Relaxed structures: Fd-3m ZnCr2O4(100) on Fd-3m ZnGa2O4(100)

1 cell of ZnCr2O4(100) on 1 of ZnGa2O4(100), with [01-1] along [011]; the film is strained by +1.0% and −0.2% in the plane and −0.5% along its normal. The learned potential PET-MAD placed the film on the substrate, for up to three pairs of terminations. DFT then relaxed up to 6 Å on each side of the interface, with the rest of the substrate held and the rest of the film rigid, and the same atoms of each slab alone.

The interface (18 Cr, 18 Ga, 72 O and 18 Zn atoms), relaxed in r2SCAN+rVV10:
126
Lattice="5.8848 0 0 0 5.8848 0 0 0 51.2" pbc="T T F"
O 1.332 3.342 6.577
Ga 5.814 4.226 7.049
O 4.409 5.254 6.966
Zn 2.412 2.984 8.045
Ga 4.343 5.882 8.766
O 5.83 1.241 8.895
O 2.846 1.336 8.983
O 0.041 4.487 8.982
O 2.821 4.586 9.121
Ga 1.335 0.024 9.211
Zn 5.871 2.815 10.048
O 4.246 0.009 10.927
O 1.597 0.03 11.089
Ga 2.969 1.47 11.078
Ga 2.954 4.426 11.079
O 1.618 2.926 11.163
O 4.271 2.94 11.163
Zn 5.804 0 12.123
O 2.942 1.605 13.058
O 2.942 4.279 13.058
O 0 1.605 13.248
Ga 1.471 2.942 13.153
Ga 4.414 2.942 13.153
O 0 4.279 13.248
Zn 2.942 0 14.193
O 1.337 2.942 15.139
O 4.548 2.942 15.139
Ga 0 1.471 15.234
Ga 0 4.414 15.234
O 1.337 0 15.329
O 4.548 0 15.329
Zn 2.942 2.942 16.274
O 0 1.337 17.219
O 0 4.548 17.219
Ga 1.471 0 17.314
Ga 4.414 0 17.314
O 2.942 1.337 17.409
O 2.942 4.548 17.409
Zn 0 2.942 18.355
O 1.605 0 19.3
O 4.279 0 19.3
Ga 2.942 1.471 19.395
Ga 2.942 4.414 19.395
O 1.605 2.942 19.49
O 4.279 2.942 19.49
Zn 0 0 20.432
O 2.943 1.607 21.374
O 2.942 4.277 21.374
Ga 1.471 2.942 21.468
Ga 4.413 2.942 21.468
O 5.884 1.609 21.56
O 0 4.276 21.56
Zn 2.943 5.884 22.506
O 1.335 2.942 23.448
O 4.549 2.943 23.447
Ga 5.882 1.471 23.54
Ga 0 4.414 23.539
O 1.334 0.001 23.632
O 4.553 5.884 23.63
Zn 2.943 2.937 24.577
O 0 1.335 25.517
O 0.002 4.548 25.518
Ga 1.467 0.004 25.611
Cr 4.407 5.874 25.62
O 2.943 1.33 25.708
O 2.932 4.548 25.699
Zn 0.002 2.941 26.644
O 1.603 0.004 27.587
O 4.283 0.008 27.597
Cr 2.953 1.48 27.693
Cr 2.939 4.42 27.684
O 1.606 2.94 27.776
O 4.283 2.957 27.776
Zn 0.006 0.004 28.72
O 2.938 1.609 29.666
O 2.949 4.286 29.663
O 5.875 1.61 29.843
Cr 1.472 2.943 29.755
Cr 4.415 2.953 29.756
O 0.012 4.285 29.845
Zn 2.944 0.004 30.79
O 1.337 2.919 31.737
O 4.55 2.974 31.738
Cr 0.002 1.477 31.821
Cr 0.002 4.418 31.822
O 4.55 0.033 31.906
O 1.337 5.862 31.904
Zn 2.943 2.946 32.863
O 0.032 1.333 33.809
O 5.858 4.562 33.808
Cr 1.473 0.005 33.896
Cr 4.415 0.004 33.895
O 2.975 1.333 33.983
O 2.915 4.561 33.983
Zn 0.002 2.948 34.928
O 1.607 0.032 35.887
O 4.28 5.861 35.886
Cr 2.945 1.476 35.971
Cr 2.944 4.419 35.97
O 4.279 2.919 36.053
O 1.607 2.976 36.055
Zn 0.001 0.004 37.012
O 2.916 1.62 37.957
Cr 1.473 2.947 38.044
Cr 4.415 2.947 38.045
O 2.974 4.276 37.958
O 5.858 1.619 38.132
O 0.033 4.275 38.132
Zn 3.025 0.007 39.072
O 1.325 2.928 40.036
O 4.558 2.948 40.036
O 1.344 0.037 40.102
Cr 5.857 1.477 40.116
Cr 5.877 4.431 40.116
O 4.584 0.014 40.264
Zn 2.958 2.824 41.148
Cr 1.608 0.033 41.981
O 0.124 4.596 42.076
O 0.096 1.343 42.209
O 2.902 4.496 42.215
O 2.999 1.248 42.297
Cr 4.485 0.004 42.431
Zn 0.531 2.991 43.152
Cr 3.015 4.228 44.146
O 4.413 5.267 44.233
O 1.618 3.335 44.619

The strained slab of Fd-3m ZnCr2O4(100) alone (18 Cr, 36 O and 9 Zn atoms), relaxed in r2SCAN+rVV10:
63
Lattice="5.8848 0 0 0 5.8848 0 0 0 33.6" pbc="T T F"
O 5.353 1.337 7.267
O 3.339 4.628 7.58
Cr 4.774 5.628 7.706
Zn 0.011 2.457 8.625
O 1.669 0.018 9.489
Cr 2.953 4.429 9.451
Cr 2.957 1.403 9.64
O 1.614 2.885 9.582
O 4.345 5.88 9.554
O 4.295 2.919 9.663
Zn 0.133 5.864 10.629
O 2.938 1.595 11.536
O 2.93 4.264 11.512
Cr 1.472 2.942 11.616
Cr 4.409 2.956 11.613
O 5.88 1.61 11.714
O 0.015 4.267 11.721
Zn 2.946 5.841 12.653
O 1.337 2.917 13.605
O 4.549 2.973 13.605
Cr 0.001 1.475 13.688
Cr 0.001 4.417 13.69
O 4.549 0.032 13.773
O 1.336 5.86 13.772
Zn 2.942 2.945 14.73
O 0.031 1.332 15.676
O 5.858 4.561 15.676
Cr 1.472 0.003 15.763
Cr 4.415 0.003 15.763
O 2.914 4.56 15.85
O 2.974 1.331 15.85
Zn 0.001 2.946 16.796
O 1.607 0.03 17.754
Cr 2.944 1.474 17.838
Cr 2.943 4.418 17.837
O 4.279 5.86 17.754
O 4.278 2.918 17.921
O 1.607 2.974 17.922
Zn 0 0.002 18.88
O 2.915 1.618 19.825
O 2.973 4.274 19.825
Cr 1.472 2.945 19.912
Cr 4.415 2.946 19.912
O 5.857 1.617 19.999
O 0.032 4.274 19.999
Zn 3.024 0.005 20.939
O 1.324 2.927 21.903
O 4.558 2.947 21.904
O 1.343 0.035 21.969
Cr 5.856 1.475 21.983
Cr 5.876 4.429 21.984
O 4.584 0.013 22.131
Zn 2.957 2.823 23.016
Cr 1.607 0.032 23.848
O 0.123 4.595 23.943
O 0.095 1.341 24.076
O 2.901 4.494 24.082
O 2.998 1.247 24.165
Cr 4.484 0.002 24.299
Zn 0.53 2.99 25.019
Cr 3.014 4.226 26.013
O 4.412 5.266 26.1
O 1.617 3.333 26.486

The interface (18 Cr, 18 Ga, 72 O and 18 Zn atoms), relaxed in r2SCAN+rVV10:
126
Lattice="5.8848 0 0 0 5.8848 0 0 0 51.2" pbc="T T F"
O 1.43 2.676 6.737
O 4.224 3.878 6.756
Ga 5.842 3.439 7.1
Zn 2.922 2.997 7.793
O 0.058 4.543 8.846
O 5.827 1.24 8.895
O 2.95 1.308 9.019
Ga 4.431 5.833 9.043
Ga 1.42 0.058 9.097
O 2.896 4.616 9.101
Zn 0.006 2.873 10.024
O 1.605 0.027 11.031
O 4.273 5.873 11.002
Ga 2.963 1.48 11.056
O 4.279 2.945 11.15
Ga 2.927 4.418 11.074
O 1.61 2.937 11.153
Zn 5.872 0.001 12.139
O 2.942 1.605 13.05
Ga 1.471 2.942 13.145
Ga 4.414 2.942 13.145
O 2.942 4.279 13.05
O 0 1.605 13.24
O 0 4.279 13.24
Zn 2.942 0 14.186
O 1.337 2.942 15.131
O 4.548 2.942 15.131
Ga 0 1.471 15.226
Ga 0 4.414 15.226
O 1.337 0 15.321
O 4.548 0 15.321
Zn 2.942 2.942 16.266
O 0 1.337 17.212
O 0 4.548 17.212
Ga 1.471 0 17.306
Ga 4.414 0 17.306
O 2.942 1.337 17.401
O 2.942 4.548 17.401
Zn 0 2.942 18.347
O 1.605 0 19.292
O 4.279 0 19.292
Ga 2.942 1.471 19.387
Ga 2.942 4.414 19.387
O 1.605 2.942 19.482
O 4.279 2.942 19.482
Zn 0 0 20.423
O 2.942 1.609 21.368
O 2.943 4.277 21.368
Ga 1.471 2.944 21.46
Ga 4.414 2.943 21.459
O 0 1.609 21.554
O 5.884 4.277 21.554
Zn 2.944 0.001 22.498
O 1.335 2.945 23.442
O 4.55 2.944 23.44
Ga 0 1.473 23.531
Ga 5.883 4.415 23.532
O 1.334 0.001 23.625
O 4.554 0.002 23.624
Zn 2.944 2.95 24.568
O 0.002 1.339 25.512
O 0.002 4.552 25.511
Cr 4.408 0.013 25.612
Ga 1.468 5.884 25.602
O 2.933 1.339 25.692
O 2.943 4.557 25.702
Zn 0.002 2.947 26.635
O 1.603 0 27.579
O 4.283 5.881 27.59
Cr 2.94 1.469 27.676
Cr 2.954 4.409 27.685
O 1.606 2.949 27.768
O 4.284 2.932 27.768
Zn 0.007 0.001 28.711
O 2.949 1.605 29.655
Cr 1.472 2.947 29.746
Cr 4.415 2.937 29.748
O 2.938 4.28 29.659
O 0.012 1.605 29.838
O 5.875 4.281 29.837
Zn 2.944 0.002 30.78
O 4.55 2.916 31.73
O 1.337 2.971 31.73
Cr 0.002 1.472 31.815
Cr 0.001 4.414 31.814
O 1.337 0.029 31.897
O 4.55 5.857 31.899
Zn 2.943 2.944 32.856
O 5.858 1.328 33.801
O 0.032 4.557 33.801
Cr 1.473 0.001 33.888
Cr 4.415 0.001 33.888
O 2.915 1.329 33.975
O 2.975 4.558 33.976
Zn 0.002 2.942 34.921
O 4.28 0.029 35.879
O 1.607 5.859 35.879
Cr 2.944 1.471 35.963
O 1.607 2.915 36.048
O 4.279 2.971 36.046
Cr 2.944 4.414 35.964
Zn 0.001 0.002 37.005
O 2.974 1.615 37.95
Cr 1.473 2.944 38.037
Cr 4.415 2.943 38.037
O 2.916 4.27 37.95
O 0.033 1.615 38.125
O 5.857 4.271 38.124
Zn 2.932 5.883 39.041
O 1.336 2.944 40.034
O 4.553 2.944 40.031
Cr 5.874 1.468 40.106
Cr 0.018 4.404 40.124
O 4.55 5.86 40.148
O 1.331 0.01 40.174
Zn 2.949 3.012 41.158
Cr 1.491 0.051 42.136
O 5.843 1.27 42.079
Cr 4.364 5.831 42.083
O 0.008 4.578 42.161
O 3 1.343 42.335
O 2.888 4.645 42.285
Zn 5.865 2.893 43.386
Cr 2.9 2.453 44.083
O 1.282 2.011 44.422
O 4.38 3.194 44.458

The strained slab of Fd-3m ZnCr2O4(100) alone (18 Cr, 36 O and 9 Zn atoms), relaxed in r2SCAN+rVV10:
63
Lattice="5.8848 0 0 0 5.8848 0 0 0 33.6" pbc="T T F"
O 5.767 1.417 7.306
O 4.314 4.377 7.716
Cr 5.39 5.789 8.032
Zn 5.727 2.953 8.381
Cr 3.113 4.408 9.424
O 1.68 5.84 9.37
O 1.622 2.955 9.52
O 4.365 0.064 9.645
Cr 2.899 1.418 9.619
O 4.273 2.836 9.723
Zn 0.21 5.884 10.681
O 2.912 1.589 11.529
O 2.929 4.278 11.466
Cr 4.401 2.924 11.63
Cr 1.468 2.964 11.562
O 0.028 1.616 11.725
O 5.876 4.265 11.716
Zn 2.949 5.838 12.641
O 4.549 2.919 13.601
O 1.337 2.974 13.601
Cr 0.001 1.475 13.685
Cr 0.001 4.416 13.684
O 1.336 0.031 13.768
O 4.549 5.86 13.769
Zn 2.942 2.947 14.726
O 5.858 1.331 15.672
O 0.031 4.56 15.672
Cr 1.472 0.003 15.759
Cr 4.415 0.004 15.759
O 2.914 1.332 15.846
O 2.974 4.56 15.846
Zn 0.001 2.945 16.792
O 4.279 0.032 17.75
Cr 2.943 1.474 17.833
Cr 2.944 4.417 17.834
O 1.607 5.861 17.75
O 1.607 2.918 17.918
O 4.278 2.974 17.917
Zn 0 0.004 18.875
O 2.973 1.617 19.821
O 2.915 4.273 19.821
Cr 1.472 2.946 19.908
Cr 4.415 2.946 19.908
O 0.032 1.618 19.995
O 5.857 4.274 19.995
Zn 2.932 0.001 20.911
O 1.336 2.946 21.905
O 4.553 2.947 21.901
O 1.33 0.012 22.045
Cr 5.873 1.471 21.977
Cr 0.017 4.407 21.995
O 4.549 5.862 22.019
Zn 2.948 3.014 23.028
O 5.842 1.273 23.95
Cr 1.491 0.054 24.006
O 0.007 4.581 24.031
Cr 4.363 5.834 23.953
O 2.999 1.345 24.205
O 2.887 4.648 24.155
Zn 5.864 2.896 25.256
Cr 2.899 2.455 25.953
O 1.281 2.014 26.293
O 4.38 3.197 26.329

The interface (18 Cr, 18 Ga, 72 O and 18 Zn atoms), relaxed in r2SCAN+rVV10:
126
Lattice="5.8848 0 0 0 5.8848 0 0 0 51.2" pbc="T T F"
O 1.332 3.342 6.611
O 4.409 5.254 6.999
Ga 5.814 4.226 7.083
Zn 2.412 2.984 8.079
Ga 4.343 5.882 8.8
O 5.83 1.241 8.928
O 2.846 1.336 9.017
O 0.041 4.487 9.015
Ga 1.335 0.024 9.245
O 2.821 4.586 9.154
Zn 5.871 2.815 10.081
O 4.246 0.009 10.96
O 1.597 0.03 11.123
Ga 2.969 1.47 11.112
Ga 2.954 4.426 11.113
O 1.618 2.926 11.197
O 4.271 2.94 11.196
Zn 5.804 0 12.157
O 2.942 1.605 13.092
O 2.942 4.279 13.092
Ga 1.471 2.942 13.187
Ga 4.414 2.942 13.187
O 0 1.605 13.282
O 0 4.279 13.282
Zn 2.942 0 14.227
O 1.337 2.942 15.172
O 4.548 2.942 15.172
Ga 0 1.471 15.267
Ga 0 4.414 15.267
O 1.337 0 15.362
O 4.548 0 15.362
Zn 2.942 2.942 16.308
Ga 1.471 0 17.348
Ga 4.414 0 17.348
O 0 1.337 17.253
O 0 4.548 17.253
O 2.942 1.337 17.443
O 2.942 4.548 17.443
Zn 0 2.942 18.388
O 1.605 0 19.333
O 4.279 0 19.333
Ga 2.942 1.471 19.428
Ga 2.942 4.414 19.428
O 1.605 2.942 19.523
O 4.279 2.942 19.523
Zn 0.007 0 20.482
O 2.945 1.629 21.426
O 2.944 4.269 21.426
Ga 1.48 2.95 21.514
Ga 4.454 2.953 21.459
O 0.049 1.62 21.605
O 0.048 4.268 21.598
Zn 2.916 0.014 22.566
O 4.626 2.944 23.406
O 4.547 5.866 23.547
Ga 5.793 1.388 23.591
Ga 5.814 4.486 23.622
O 1.292 2.978 23.678
O 1.308 5.883 23.719
Zn 3.161 3.103 24.451
O 5.875 1.442 25.588
Ga 1.467 0.053 25.682
O 2.644 1.573 25.713
O 5.879 4.445 25.689
Cr 1.189 2.935 25.836
O 2.613 4.357 25.834
Zn 4.288 1.415 26.731
Cr 5.719 4.424 27.717
O 1.336 5.741 27.657
O 1.288 3.071 27.751
Cr 2.8 4.377 27.795
O 4.288 3.057 27.859
O 4.251 5.733 27.871
Zn 1.337 1.425 28.82
O 5.617 4.414 29.717
Cr 4.29 2.94 29.835
O 2.941 4.408 29.766
Cr 4.273 5.879 29.842
O 2.944 1.476 29.933
O 5.615 1.453 29.935
Zn 1.323 4.407 30.866
O 4.252 0.131 31.824
O 4.307 2.803 31.824
Cr 2.81 1.466 31.908
Cr 5.751 1.466 31.909
O 1.31 0.132 31.991
O 1.366 2.803 31.993
Zn 4.279 4.41 32.95
O 2.666 1.436 33.895
O 0.01 1.494 33.895
Cr 1.337 2.938 33.982
Cr 1.338 5.88 33.982
O 0.009 4.438 34.069
O 2.666 4.378 34.07
Zn 4.281 1.466 35.015
O 1.309 3.073 35.973
O 1.365 5.745 35.973
O 4.252 3.074 36.14
Cr 2.809 4.408 36.058
Cr 5.752 4.409 36.057
O 4.308 5.745 36.142
Zn 1.337 1.467 37.099
O 2.953 4.437 38.044
O 5.609 4.379 38.044
Cr 4.28 2.938 38.131
Cr 4.279 5.88 38.131
O 5.608 1.435 38.219
O 2.952 1.495 38.218
Zn 1.34 4.42 39.135
O 4.279 0.132 40.128
O 4.279 2.799 40.125
Cr 2.819 1.45 40.218
Cr 5.755 1.479 40.2
O 1.363 2.803 40.243
O 1.329 0.137 40.268
Zn 4.212 4.404 41.252
O 0.068 1.51 42.173
Cr 1.392 2.989 42.177
Cr 1.288 5.861 42.23
O 2.645 1.46 42.255
O 5.88 4.353 42.429
O 2.578 4.465 42.379
Zn 4.33 1.488 43.48
Cr 4.77 4.453 44.177
O 5.212 0.186 44.516
O 4.029 2.973 44.553
